Relaxed structures from a DFT study of an adlayer of NH2 on Al-terminated Al3Ti(110)

They can include metastable forms and reference structures, such as a clean host or a free molecule. Learned potentials proposed many of the starting structures, and made any amorphous part.

A slab (Al66H12N6Ti18), relaxed in rev-vdW-DF2 with the first 48 atoms held:
102
Lattice="10.842 0 0 -2.7105 12.9145 0 0 0 25" pbc="T T F"
Al 1.355 2.152 6
Al 4.066 2.152 6
Al 6.776 2.152 6
Al 9.487 2.152 6
Al -1.355 6.457 6
Al 1.355 6.457 6
Al 4.066 6.457 6
Al 6.776 6.457 6
Al -1.355 10.762 6
Al 1.355 10.762 6
Al 4.066 10.762 6
Al 6.776 10.762 6
Al 0 0 7.355
Ti 2.711 0 7.355
Al 5.421 0 7.355
Ti 8.132 0 7.355
Ti 0 4.305 7.355
Al 2.71 4.305 7.355
Ti 5.421 4.305 7.355
Al 8.132 4.305 7.355
Al 0 8.61 7.355
Ti 2.711 8.61 7.355
Al 5.421 8.61 7.355
Ti 8.131 8.61 7.355
Al 1.355 2.152 8.71
Al 4.066 2.152 8.71
Al 6.776 2.152 8.71
Al 9.487 2.152 8.71
Al -1.355 6.457 8.71
Al 1.355 6.457 8.71
Al 4.066 6.457 8.71
Al 6.776 6.457 8.71
Al -1.355 10.762 8.71
Al 1.355 10.762 8.71
Al 4.066 10.762 8.71
Al 6.776 10.762 8.71
Ti 0 0 10.066
Al 2.711 0 10.066
Ti 5.421 0 10.066
Al 8.132 0 10.066
Al 0 4.305 10.066
Ti 2.71 4.305 10.066
Al 5.421 4.305 10.066
Ti 8.132 4.305 10.066
Ti 0 8.61 10.066
Al 2.711 8.61 10.066
Ti 5.421 8.61 10.066
Al 8.131 8.61 10.066
Al 1.379 2.158 11.407
Al 6.755 2.15 11.41
Al 9.489 2.154 11.412
Al 1.33 6.462 11.405
Al 4.07 6.46 11.408
Al 6.803 6.455 11.408
Al 6.764 10.75 11.422
Al -1.352 10.751 11.417
Al 1.348 10.755 11.417
Al 4.077 10.753 11.421
Al 4.071 2.156 11.463
Al -1.352 6.453 11.462
Ti 8.143 0.037 12.723
Ti -0.007 4.278 12.705
Ti 5.419 4.344 12.713
Ti 8.137 8.63 12.706
Ti 0.001 12.906 12.698
Al -0.001 8.61 12.837
Ti 2.718 8.608 12.763
Al 2.704 4.315 12.88
Al 8.128 4.309 12.906
Al 5.438 8.606 12.881
Al 2.707 12.894 12.944
Al -2.692 12.891 13.059
Al 6.88 2.135 14.076
Al 1.259 2.187 14.074
Al 9.492 2.156 14.076
Al 6.678 6.436 14.076
Al 1.467 6.492 14.061
Al 4.072 6.452 14.075
Al -1.382 10.692 14.114
Al 1.396 10.698 14.114
Al 4.039 10.713 14.107
Al 6.825 10.69 14.107
Al 4.059 2.151 14.229
Al 9.465 6.491 14.221
N 5.577 2.104 15.533
N 2.552 2.337 15.537
N 0.157 6.425 15.508
N 7.966 6.402 15.546
N 0.007 10.697 15.549
N 5.432 10.732 15.528
H 0.159 5.532 16.017
H 5.613 1.279 16.147
H 5.591 2.944 16.125
H 2.539 3.228 16.053
H 7.949 5.568 16.149
H 7.931 7.234 16.146
H -0.002 11.557 16.108
H 5.451 11.597 16.081
H 2.512 1.575 16.224
H 0.205 7.181 16.204
H 0.015 9.901 16.201
H 5.415 9.933 16.174

A slab (Al66H16N8Ti18), relaxed in rev-vdW-DF2 with the first 48 atoms held:
108
Lattice="10.842 0 0 -2.7105 12.9145 0 0 0 25" pbc="T T F"
Al 1.355 2.152 6
Al 4.066 2.152 6
Al 6.776 2.152 6
Al 9.487 2.152 6
Al -1.355 6.457 6
Al 1.355 6.457 6
Al 4.066 6.457 6
Al 6.776 6.457 6
Al -1.355 10.762 6
Al 1.355 10.762 6
Al 4.066 10.762 6
Al 6.776 10.762 6
Al 0 0 7.355
Ti 2.711 0 7.355
Al 5.421 0 7.355
Ti 8.132 0 7.355
Ti 0 4.305 7.355
Al 2.71 4.305 7.355
Ti 5.421 4.305 7.355
Al 8.132 4.305 7.355
Al 0 8.61 7.355
Ti 2.711 8.61 7.355
Al 5.421 8.61 7.355
Ti 8.131 8.61 7.355
Al 1.355 2.152 8.71
Al 4.066 2.152 8.71
Al 6.776 2.152 8.71
Al 9.487 2.152 8.71
Al -1.355 6.457 8.71
Al 1.355 6.457 8.71
Al 4.066 6.457 8.71
Al 6.776 6.457 8.71
Al -1.355 10.762 8.71
Al 1.355 10.762 8.71
Al 4.066 10.762 8.71
Al 6.776 10.762 8.71
Ti 0 0 10.066
Al 2.711 0 10.066
Ti 5.421 0 10.066
Al 8.132 0 10.066
Al 0 4.305 10.066
Ti 2.71 4.305 10.066
Al 5.421 4.305 10.066
Ti 8.132 4.305 10.066
Ti 0 8.61 10.066
Al 2.711 8.61 10.066
Ti 5.421 8.61 10.066
Al 8.131 8.61 10.066
Al 6.763 2.147 11.4
Al 9.503 2.148 11.399
Al 1.362 2.157 11.449
Al 1.327 6.463 11.395
Al 4.068 6.463 11.408
Al 6.799 6.461 11.407
Al -1.335 10.761 11.393
Al 6.754 10.754 11.393
Al 4.065 2.162 11.461
Al 9.484 6.46 11.456
Al 4.054 10.741 11.458
Al 1.369 10.751 11.453
Ti 2.716 0.022 12.715
Ti 8.128 0.035 12.704
Ti -0.009 4.296 12.693
Ti 5.42 4.338 12.718
Ti 2.712 8.56 12.721
Ti 8.13 8.652 12.707
Al 8.136 4.33 12.935
Al 2.696 4.35 12.864
Al 0.004 8.625 12.866
Al 5.42 8.629 12.916
Al -2.701 12.908 12.884
Al 2.706 12.911 12.865
Al 6.853 2.127 14.065
Al 9.432 2.141 14.078
Al 1.446 6.487 14.062
Al 4.067 6.452 14.086
Al 6.671 6.45 14.074
Al -1.435 10.734 14.053
Al 6.86 10.74 14.057
Al 4.088 2.124 14.244
Al 1.304 2.165 14.244
Al 9.461 6.498 14.221
Al 1.239 10.816 14.204
Al 4.208 10.851 14.211
N 2.701 2.645 15.549
N 7.959 6.42 15.546
N 0.147 6.479 15.525
N 2.722 10.607 15.455
N -0.179 1.842 15.57
N 5.605 2 15.558
N 5.673 10.729 15.597
N -0.235 10.751 15.584
H 2.74 3.631 15.844
H 2.745 9.66 15.858
H 10.618 0.907 15.997
H 5.666 1.149 16.131
H 0.153 5.615 16.081
H 7.933 5.585 16.148
H 7.924 7.251 16.148
H -0.277 11.615 16.137
H 5.606 2.812 16.186
H 0.19 7.271 16.181
H 5.678 9.892 16.194
H -0.263 9.951 16.23
H 2.712 11.271 16.243
H 5.718 11.561 16.195
H -0.198 2.541 16.322
H 2.698 2.056 16.391

A slab (Al66H16N8Ti18), relaxed in rev-vdW-DF2 with the first 48 atoms held:
108
Lattice="10.842 0 0 -2.7105 12.9145 0 0 0 25" pbc="T T F"
Al 1.355 2.152 6
Al 4.066 2.152 6
Al 6.776 2.152 6
Al 9.487 2.152 6
Al -1.355 6.457 6
Al 1.355 6.457 6
Al 4.066 6.457 6
Al 6.776 6.457 6
Al -1.355 10.762 6
Al 1.355 10.762 6
Al 4.066 10.762 6
Al 6.776 10.762 6
Al 0 0 7.355
Ti 2.711 0 7.355
Al 5.421 0 7.355
Ti 8.132 0 7.355
Ti 0 4.305 7.355
Al 2.71 4.305 7.355
Ti 5.421 4.305 7.355
Al 8.132 4.305 7.355
Al 0 8.61 7.355
Ti 2.711 8.61 7.355
Al 5.421 8.61 7.355
Ti 8.131 8.61 7.355
Al 1.355 2.152 8.71
Al 4.066 2.152 8.71
Al 6.776 2.152 8.71
Al 9.487 2.152 8.71
Al -1.355 6.457 8.71
Al 1.355 6.457 8.71
Al 4.066 6.457 8.71
Al 6.776 6.457 8.71
Al -1.355 10.762 8.71
Al 1.355 10.762 8.71
Al 4.066 10.762 8.71
Al 6.776 10.762 8.71
Ti 0 0 10.066
Al 2.711 0 10.066
Ti 5.421 0 10.066
Al 8.132 0 10.066
Al 0 4.305 10.066
Ti 2.71 4.305 10.066
Al 5.421 4.305 10.066
Ti 8.132 4.305 10.066
Ti 0 8.61 10.066
Al 2.711 8.61 10.066
Ti 5.421 8.61 10.066
Al 8.131 8.61 10.066
Al 1.336 2.142 11.397
Al 4.082 2.143 11.398
Al 1.339 6.476 11.397
Al 4.084 6.478 11.397
Al -1.333 10.762 11.402
Al 1.357 10.77 11.449
Al 4.042 10.768 11.396
Al 6.776 10.762 11.408
Al 6.787 2.132 11.455
Al 9.477 2.129 11.459
Al 6.783 6.47 11.463
Al 9.48 6.464 11.46
Ti 2.712 0.014 12.692
Ti 0.003 4.32 12.703
Ti 5.418 4.312 12.704
Ti 2.707 8.605 12.69
Ti 8.128 8.647 12.734
Ti 5.421 12.862 12.713
Al -0.003 8.64 12.843
Al 0.002 0.017 12.896
Al 5.424 0.01 12.863
Al 8.132 4.295 12.88
Al 5.416 8.641 12.865
Al 2.71 4.304 13.067
Al 1.445 2.104 14.064
Al 3.981 2.104 14.058
Al 1.43 6.504 14.057
Al 3.992 6.504 14.062
Al -1.46 10.748 14.062
Al 4.158 10.786 14.063
Al 6.777 10.764 14.085
Al 6.644 2.224 14.213
Al 9.639 2.251 14.221
Al -1.291 6.483 14.236
Al 6.698 6.453 14.23
Al 1.353 10.762 14.216
N 8.141 1.916 15.428
N -0.166 10.787 15.53
N 2.868 10.761 15.536
N 0.252 2.042 15.604
N 5.181 2.093 15.597
N 8.125 6.194 15.555
N 0.213 6.683 15.568
N 5.214 6.774 15.554
H 8.162 0.938 15.755
H 8.135 5.284 16.033
H 5.202 7.705 15.989
H 0.264 7.561 16.101
H 2.888 9.885 16.073
H -0.186 11.673 16.051
H 0.238 1.175 16.156
H 5.167 1.271 16.215
H 0.334 2.838 16.246
H 5.104 2.935 16.179
H 0.236 5.904 16.236
H -0.216 10.021 16.215
H 2.903 11.541 16.206
H 8.135 2.512 16.268
H 5.188 6.066 16.297
H 8.111 6.929 16.275

A slab (Al66H16N8Ti18), relaxed in rev-vdW-DF2 with the first 48 atoms held:
108
Lattice="10.842 0 0 -2.7105 12.9145 0 0 0 25" pbc="T T F"
Al 1.355 2.152 6
Al 4.066 2.152 6
Al 6.776 2.152 6
Al 9.487 2.152 6
Al -1.355 6.457 6
Al 1.355 6.457 6
Al 4.066 6.457 6
Al 6.776 6.457 6
Al -1.355 10.762 6
Al 1.355 10.762 6
Al 4.066 10.762 6
Al 6.776 10.762 6
Al 0 0 7.355
Ti 2.711 0 7.355
Al 5.421 0 7.355
Ti 8.132 0 7.355
Ti 0 4.305 7.355
Al 2.71 4.305 7.355
Ti 5.421 4.305 7.355
Al 8.132 4.305 7.355
Al 0 8.61 7.355
Ti 2.711 8.61 7.355
Al 5.421 8.61 7.355
Ti 8.131 8.61 7.355
Al 1.355 2.152 8.71
Al 4.066 2.152 8.71
Al 6.776 2.152 8.71
Al 9.487 2.152 8.71
Al -1.355 6.457 8.71
Al 1.355 6.457 8.71
Al 4.066 6.457 8.71
Al 6.776 6.457 8.71
Al -1.355 10.762 8.71
Al 1.355 10.762 8.71
Al 4.066 10.762 8.71
Al 6.776 10.762 8.71
Ti 0 0 10.066
Al 2.711 0 10.066
Ti 5.421 0 10.066
Al 8.132 0 10.066
Al 0 4.305 10.066
Ti 2.71 4.305 10.066
Al 5.421 4.305 10.066
Ti 8.132 4.305 10.066
Ti 0 8.61 10.066
Al 2.711 8.61 10.066
Ti 5.421 8.61 10.066
Al 8.131 8.61 10.066
Al 6.754 2.139 11.392
Al 9.51 2.138 11.392
Al 1.338 6.472 11.396
Al 4.082 6.472 11.397
Al -1.363 10.768 11.415
Al 1.362 10.773 11.412
Al 4.058 10.769 11.413
Al 6.783 10.764 11.415
Al 1.362 2.147 11.462
Al 4.057 2.148 11.464
Al -1.357 6.461 11.451
Al 6.779 6.461 11.452
Ti 8.13 0.001 12.746
Ti 0.003 4.315 12.701
Ti 5.418 4.315 12.701
Ti 2.711 8.582 12.703
Ti 8.131 8.589 12.711
Ti 0.001 12.889 12.741
Al -2.704 12.883 12.824
Al 2.704 12.882 12.826
Al 2.71 4.309 12.911
Al 8.132 4.293 12.877
Al -0.007 8.66 12.901
Al 5.428 8.662 12.899
Al 6.845 2.124 14.045
Al 9.418 2.122 14.046
Al 1.413 6.481 14.077
Al 4.008 6.48 14.076
Al -1.315 10.832 14.106
Al 1.323 10.822 14.108
Al 4.102 10.828 14.108
Al 6.732 10.838 14.104
Al 1.316 2.098 14.232
Al 4.103 2.102 14.232
Al -1.325 6.495 14.251
Al 6.746 6.496 14.251
N -0.204 1.949 15.549
N 5.623 1.954 15.548
N 2.711 10.73 15.54
N 8.13 10.705 15.525
N 2.708 2.518 15.558
N 8.131 5.962 15.56
N 0.173 6.768 15.565
N 5.247 6.775 15.563
H 8.13 4.971 15.838
H 2.707 3.481 15.922
H 0.23 7.693 16.011
H 5.189 7.703 16.004
H 2.714 9.824 16.023
H 8.127 9.785 15.982
H 5.704 1.086 16.092
H 10.557 1.078 16.088
H -0.196 2.734 16.211
H 5.615 2.742 16.206
H 0.183 6.053 16.301
H 5.237 6.064 16.303
H 8.135 11.423 16.262
H 2.705 11.47 16.256
H 2.708 1.869 16.355
H 8.131 6.537 16.413

A slab (Al66H24N12Ti18), relaxed in rev-vdW-DF2 with the first 48 atoms held:
120
Lattice="10.842 0 0 -2.7105 12.9145 0 0 0 25" pbc="T T F"
Al 1.355 2.152 6
Al 4.066 2.152 6
Al 6.776 2.152 6
Al 9.487 2.152 6
Al -1.355 6.457 6
Al 1.355 6.457 6
Al 4.066 6.457 6
Al 6.776 6.457 6
Al -1.355 10.762 6
Al 1.355 10.762 6
Al 4.066 10.762 6
Al 6.776 10.762 6
Al 0 0 7.355
Ti 2.711 0 7.355
Al 5.421 0 7.355
Ti 8.132 0 7.355
Ti 0 4.305 7.355
Al 2.71 4.305 7.355
Ti 5.421 4.305 7.355
Al 8.132 4.305 7.355
Al 0 8.61 7.355
Ti 2.711 8.61 7.355
Al 5.421 8.61 7.355
Ti 8.131 8.61 7.355
Al 1.355 2.152 8.71
Al 4.066 2.152 8.71
Al 6.776 2.152 8.71
Al 9.487 2.152 8.71
Al -1.355 6.457 8.71
Al 1.355 6.457 8.71
Al 4.066 6.457 8.71
Al 6.776 6.457 8.71
Al -1.355 10.762 8.71
Al 1.355 10.762 8.71
Al 4.066 10.762 8.71
Al 6.776 10.762 8.71
Ti 0 0 10.066
Al 2.711 0 10.066
Ti 5.421 0 10.066
Al 8.132 0 10.066
Al 0 4.305 10.066
Ti 2.71 4.305 10.066
Al 5.421 4.305 10.066
Ti 8.132 4.305 10.066
Ti 0 8.61 10.066
Al 2.711 8.61 10.066
Ti 5.421 8.61 10.066
Al 8.131 8.61 10.066
Al 1.324 2.147 11.437
Al 6.765 2.144 11.382
Al 4.032 2.163 11.397
Al 4.073 6.441 11.419
Al 9.489 6.435 11.43
Al 4.044 10.779 11.396
Al 6.794 10.773 11.4
Al 9.48 2.151 11.455
Al 1.367 6.446 11.519
Al 6.778 6.444 11.508
Al -1.343 10.79 11.475
Al 1.348 10.792 11.489
Ti 8.123 0.005 12.7
Ti 2.703 0.06 12.698
Ti -0.019 4.266 12.703
Ti 5.397 4.255 12.714
Ti 2.714 8.601 12.723
Ti 8.125 8.597 12.685
Al 2.712 4.292 12.809
Al 8.159 4.296 12.814
Al -0.022 8.579 12.821
Al 5.416 8.623 12.898
Al -2.694 12.899 12.855
Al 2.701 12.903 12.902
Al 6.712 2.189 14.044
Al 4.124 2.143 14.083
Al 4.053 6.412 14.08
Al 9.466 6.461 14.118
Al 4.148 10.806 14.063
Al 6.686 10.865 14.058
Al -1.527 10.608 14.242
Al 1.545 10.607 14.241
Al 9.448 2.13 14.253
Al 1.426 2.186 14.259
H 6.467 5.208 14.415
H 0.992 5.317 14.506
N 5.78 5.858 14.888
N 0.352 6.004 14.985
Al 6.894 7.514 15.044
Al 1.575 7.579 15.132
N 0.004 10.815 15.382
N 0.019 1.842 15.603
N 7.921 2.278 15.573
N 2.938 2.429 15.611
N 7.878 10.875 15.589
N 2.971 11.039 15.607
H 5.564 5.4 15.787
N 3.132 6.532 15.811
N 8.477 6.595 15.818
H 0.139 5.564 15.895
H 0.01 11.697 15.908
H 2.974 11.973 16.038
H 0.037 0.925 16.068
H 3.019 3.329 16.101
H 0.038 10.013 16.062
H 7.898 1.45 16.181
H 7.884 3.112 16.174
H 7.653 10.053 16.181
H 7.885 11.712 16.184
H 2.929 1.687 16.323
H 0 2.556 16.343
H 2.907 5.675 16.338
H 3.052 10.333 16.347
H 8.312 5.735 16.362
H 3.726 7.106 16.428
H 8.972 7.255 16.434
H 5.544 9.106 16.535
N 6.294 8.415 16.557
N 0.806 8.342 16.695
H 0.376 7.666 17.334
H 1.425 8.903 17.287
H 6.362 8.027 17.5

A slab (Al66H24N12Ti18), relaxed in rev-vdW-DF2 with the first 48 atoms held:
120
Lattice="10.842 0 0 -2.7105 12.9145 0 0 0 25" pbc="T T F"
Al 1.355 2.152 6
Al 4.066 2.152 6
Al 6.776 2.152 6
Al 9.487 2.152 6
Al -1.355 6.457 6
Al 1.355 6.457 6
Al 4.066 6.457 6
Al 6.776 6.457 6
Al -1.355 10.762 6
Al 1.355 10.762 6
Al 4.066 10.762 6
Al 6.776 10.762 6
Al 0 0 7.355
Ti 2.711 0 7.355
Al 5.421 0 7.355
Ti 8.132 0 7.355
Ti 0 4.305 7.355
Al 2.71 4.305 7.355
Ti 5.421 4.305 7.355
Al 8.132 4.305 7.355
Al 0 8.61 7.355
Ti 2.711 8.61 7.355
Al 5.421 8.61 7.355
Ti 8.131 8.61 7.355
Al 1.355 2.152 8.71
Al 4.066 2.152 8.71
Al 6.776 2.152 8.71
Al 9.487 2.152 8.71
Al -1.355 6.457 8.71
Al 1.355 6.457 8.71
Al 4.066 6.457 8.71
Al 6.776 6.457 8.71
Al -1.355 10.762 8.71
Al 1.355 10.762 8.71
Al 4.066 10.762 8.71
Al 6.776 10.762 8.71
Ti 0 0 10.066
Al 2.711 0 10.066
Ti 5.421 0 10.066
Al 8.132 0 10.066
Al 0 4.305 10.066
Ti 2.71 4.305 10.066
Al 5.421 4.305 10.066
Ti 8.132 4.305 10.066
Ti 0 8.61 10.066
Al 2.711 8.61 10.066
Ti 5.421 8.61 10.066
Al 8.131 8.61 10.066
Al 4.051 2.141 11.398
Al 6.78 2.139 11.436
Al 6.794 6.449 11.394
Al 4.04 6.471 11.37
Al -1.325 10.736 11.437
Al 1.385 10.771 11.436
Al 4.087 10.774 11.442
Al 1.36 2.155 11.54
Al 9.469 2.159 11.456
Al 9.482 6.441 11.465
Al 1.359 6.47 11.545
Al 6.789 10.78 11.451
Ti 5.41 4.349 12.711
Ti 2.742 8.687 12.676
Ti 8.148 8.662 12.72
Ti 0.03 12.831 12.674
Ti 5.429 12.86 12.706
Al 0.009 0.08 12.806
Al 5.423 0.057 12.803
Ti 0.02 4.331 12.791
Al 2.729 4.32 12.807
Al -0.005 8.551 12.844
Al 5.446 8.579 12.81
Al 8.146 4.295 12.887
Al 3.959 2.11 14.03
Al 4.133 6.442 13.951
Al 6.713 6.469 14.034
Al 6.645 2.252 14.124
Al 9.663 2.146 14.194
Al -1.385 10.868 14.248
Al -1.316 6.494 14.292
Al 1.362 10.661 14.261
Al 6.744 10.745 14.262
Al 4.062 10.756 14.255
H 1.855 0.724 14.713
Al 1.243 3.094 14.945
Al 1.281 5.758 14.875
H 2.412 8.039 14.956
H 8.024 0.402 15.09
N 2.415 1.536 15.082
N 8.067 1.452 15.139
N 2.726 7.054 15.162
N 5.233 2.332 15.531
N 7.922 6.298 15.531
N 5.392 10.057 15.554
N -0.055 10.295 15.602
N 2.704 11.36 15.57
N 8.057 11.38 15.594
H 5.402 9.042 15.714
H 2.657 12.361 15.784
H 5.201 3.277 15.934
N -0.093 6.66 15.917
H -0.214 9.343 15.943
H 7.981 12.368 15.856
H 2.712 1.265 16.03
N -0.214 2.347 15.992
H 7.848 5.407 16.044
H 8.08 1.667 16.144
H 3.042 7.089 16.142
N 2 4.407 16.192
H 3.025 4.427 16.241
H 7.895 7.066 16.211
H 5.27 1.652 16.308
H 0.155 7.569 16.325
H -0.014 10.92 16.417
H 10.084 3.042 16.519
H 5.412 10.539 16.461
H 2.728 10.839 16.456
H 8.094 10.814 16.452
H -0.057 1.544 16.618
H -0.503 6.101 16.676
H 1.643 4.409 17.152

A slab (Al66H24N12Ti18), relaxed in rev-vdW-DF2 with the first 48 atoms held:
120
Lattice="10.842 0 0 -2.7105 12.9145 0 0 0 25" pbc="T T F"
Al 1.355 2.152 6
Al 4.066 2.152 6
Al 6.776 2.152 6
Al 9.487 2.152 6
Al -1.355 6.457 6
Al 1.355 6.457 6
Al 4.066 6.457 6
Al 6.776 6.457 6
Al -1.355 10.762 6
Al 1.355 10.762 6
Al 4.066 10.762 6
Al 6.776 10.762 6
Al 0 0 7.355
Ti 2.711 0 7.355
Al 5.421 0 7.355
Ti 8.132 0 7.355
Ti 0 4.305 7.355
Al 2.71 4.305 7.355
Ti 5.421 4.305 7.355
Al 8.132 4.305 7.355
Al 0 8.61 7.355
Ti 2.711 8.61 7.355
Al 5.421 8.61 7.355
Ti 8.131 8.61 7.355
Al 1.355 2.152 8.71
Al 4.066 2.152 8.71
Al 6.776 2.152 8.71
Al 9.487 2.152 8.71
Al -1.355 6.457 8.71
Al 1.355 6.457 8.71
Al 4.066 6.457 8.71
Al 6.776 6.457 8.71
Al -1.355 10.762 8.71
Al 1.355 10.762 8.71
Al 4.066 10.762 8.71
Al 6.776 10.762 8.71
Ti 0 0 10.066
Al 2.711 0 10.066
Ti 5.421 0 10.066
Al 8.132 0 10.066
Al 0 4.305 10.066
Ti 2.71 4.305 10.066
Al 5.421 4.305 10.066
Ti 8.132 4.305 10.066
Ti 0 8.61 10.066
Al 2.711 8.61 10.066
Ti 5.421 8.61 10.066
Al 8.131 8.61 10.066
Al 1.324 2.15 11.438
Al 6.765 2.142 11.384
Al 4.031 2.168 11.401
Al 4.072 6.443 11.419
Al 9.489 6.433 11.429
Al 4.048 10.778 11.402
Al 6.795 10.768 11.403
Al 9.48 2.143 11.456
Al 1.365 6.445 11.512
Al 6.778 6.443 11.513
Al -1.343 10.793 11.482
Al 1.348 10.797 11.475
Ti 2.71 0.067 12.696
Ti -0.026 4.263 12.708
Ti 5.385 4.257 12.714
Ti 2.711 8.605 12.703
Ti 8.133 8.589 12.701
Ti 5.417 12.91 12.702
Al 2.705 4.294 12.807
Al 8.146 4.286 12.811
Al -0.016 8.583 12.826
Al 5.419 8.621 12.9
Al -2.694 12.887 12.855
Al 2.714 12.904 12.895
Al 6.7 2.198 14.045
Al 4.112 2.133 14.093
Al 4.009 6.433 14.089
Al 9.456 6.426 14.107
Al 4.159 10.791 14.084
Al 6.7 10.865 14.07
Al 1.553 10.628 14.2
Al 9.456 2.135 14.252
Al 1.431 2.165 14.265
Al -1.525 10.57 14.262
H 6.395 5.191 14.446
H 1.016 5.292 14.46
N 5.728 5.872 14.903
N 0.357 5.965 14.938
Al 6.917 7.479 15.048
Al 1.508 7.599 15.094
N 0.024 11.052 15.308
N 0.021 1.825 15.607
N 7.92 2.229 15.566
N 2.931 2.498 15.615
N 7.895 10.841 15.613
N 2.956 11.006 15.594
H 0.02 12.051 15.562
H 5.509 5.438 15.813
N 8.447 6.444 15.803
N 3.09 6.654 15.834
H 0.162 5.539 15.857
H 3.014 3.429 16.043
H 0.022 0.904 16.064
H 7.898 1.376 16.137
H 2.942 11.927 16.05
H 7.884 3.035 16.204
H 8.235 5.528 16.224
H 7.653 10.014 16.195
H 0.171 10.498 16.17
H 7.911 11.67 16.22
H 2.886 10.277 16.314
H 2.927 1.804 16.372
H 0.006 2.534 16.352
H 2.893 5.829 16.421
H 3.702 7.27 16.391
H 8.942 6.991 16.52
N 0.815 8.44 16.635
N 6.368 8.389 16.581
H 5.621 9.084 16.565
H -0.198 8.562 16.721
H 6.391 7.954 17.505
H 1.145 8.093 17.54

A slab (Al66H28N14Ti18), relaxed in rev-vdW-DF2 with the first 48 atoms held:
126
Lattice="10.842 0 0 -2.7105 12.9145 0 0 0 25" pbc="T T F"
Al 1.355 2.152 6
Al 4.066 2.152 6
Al 6.776 2.152 6
Al 9.487 2.152 6
Al -1.355 6.457 6
Al 1.355 6.457 6
Al 4.066 6.457 6
Al 6.776 6.457 6
Al -1.355 10.762 6
Al 1.355 10.762 6
Al 4.066 10.762 6
Al 6.776 10.762 6
Al 0 0 7.355
Ti 2.711 0 7.355
Al 5.421 0 7.355
Ti 8.132 0 7.355
Ti 0 4.305 7.355
Al 2.71 4.305 7.355
Ti 5.421 4.305 7.355
Al 8.132 4.305 7.355
Al 0 8.61 7.355
Ti 2.711 8.61 7.355
Al 5.421 8.61 7.355
Ti 8.131 8.61 7.355
Al 1.355 2.152 8.71
Al 4.066 2.152 8.71
Al 6.776 2.152 8.71
Al 9.487 2.152 8.71
Al -1.355 6.457 8.71
Al 1.355 6.457 8.71
Al 4.066 6.457 8.71
Al 6.776 6.457 8.71
Al -1.355 10.762 8.71
Al 1.355 10.762 8.71
Al 4.066 10.762 8.71
Al 6.776 10.762 8.71
Ti 0 0 10.066
Al 2.711 0 10.066
Ti 5.421 0 10.066
Al 8.132 0 10.066
Al 0 4.305 10.066
Ti 2.71 4.305 10.066
Al 5.421 4.305 10.066
Ti 8.132 4.305 10.066
Ti 0 8.61 10.066
Al 2.711 8.61 10.066
Ti 5.421 8.61 10.066
Al 8.131 8.61 10.066
Al 1.338 2.145 11.445
Al 6.756 2.163 11.449
Al 4.04 6.442 11.399
Al 9.482 6.46 11.416
Al 1.361 10.757 11.431
Al 6.79 10.762 11.396
Al 4.052 2.177 11.459
Al 9.47 2.163 11.491
Al 1.332 6.44 11.494
Al 6.762 6.473 11.486
Al -1.333 10.767 11.466
Al 4.062 10.752 11.541
Ti 8.118 0.023 12.732
Ti 2.72 0.076 12.705
Ti -0.045 4.27 12.711
Ti 5.362 4.325 12.677
Ti 2.667 8.534 12.688
Ti 8.119 8.589 12.712
Al 5.404 0.015 12.802
Al 2.696 4.366 12.794
Al 8.105 4.381 12.77
Al 5.406 8.617 12.849
Al -2.673 12.832 12.773
Al -0.031 8.59 12.865
Al 1.537 10.784 14.031
Al 6.609 10.88 14.028
Al 9.387 6.413 14.12
Al 3.963 6.473 14.121
Al 1.31 2.22 14.24
Al 6.866 2.245 14.21
Al -1.487 10.673 14.243
Al 9.483 1.831 14.309
Al 3.98 2.08 14.267
H 0.956 5.21 14.458
H 6.366 5.24 14.451
H 3.637 9.648 14.83
N 0.287 5.875 14.941
N 5.697 5.912 14.919
Al 4.317 12.03 14.963
Al 1.428 7.494 15.095
Al 6.886 7.515 15.061
N 3.096 10.469 15.177
N 0.112 11.021 15.332
N 5.451 2.021 15.537
N 8.279 2.782 15.536
N 7.876 10.831 15.543
N 0.067 1.458 15.607
N 2.65 2.807 15.572
H 8.485 3.778 15.648
H 0.115 11.977 15.712
H 0.297 0.491 15.847
H 2.748 3.806 15.773
H 0.082 5.431 15.848
H 5.491 5.492 15.838
N 8.414 6.497 15.853
N 3.039 6.626 15.883
H 5.638 1.186 16.128
H 7.669 9.98 16.101
H 2.772 10.213 16.122
H 0.278 10.347 16.105
H 5.41 2.831 16.167
H 7.802 11.63 16.188
H 8.174 5.64 16.373
H 3.612 7.282 16.437
H 0.005 2.005 16.475
H 2.635 2.293 16.463
H 8.145 2.36 16.464
H 2.878 5.81 16.494
H 8.937 7.089 16.513
N 0.753 8.389 16.613
N 6.322 8.427 16.584
H 5.618 9.165 16.6
H -0.258 8.528 16.691
N 4.226 12.573 16.741
H 7.664 0.241 17.156
H 1.071 8.049 17.524
H 6.401 8.03 17.522
H 3.864 11.962 17.475
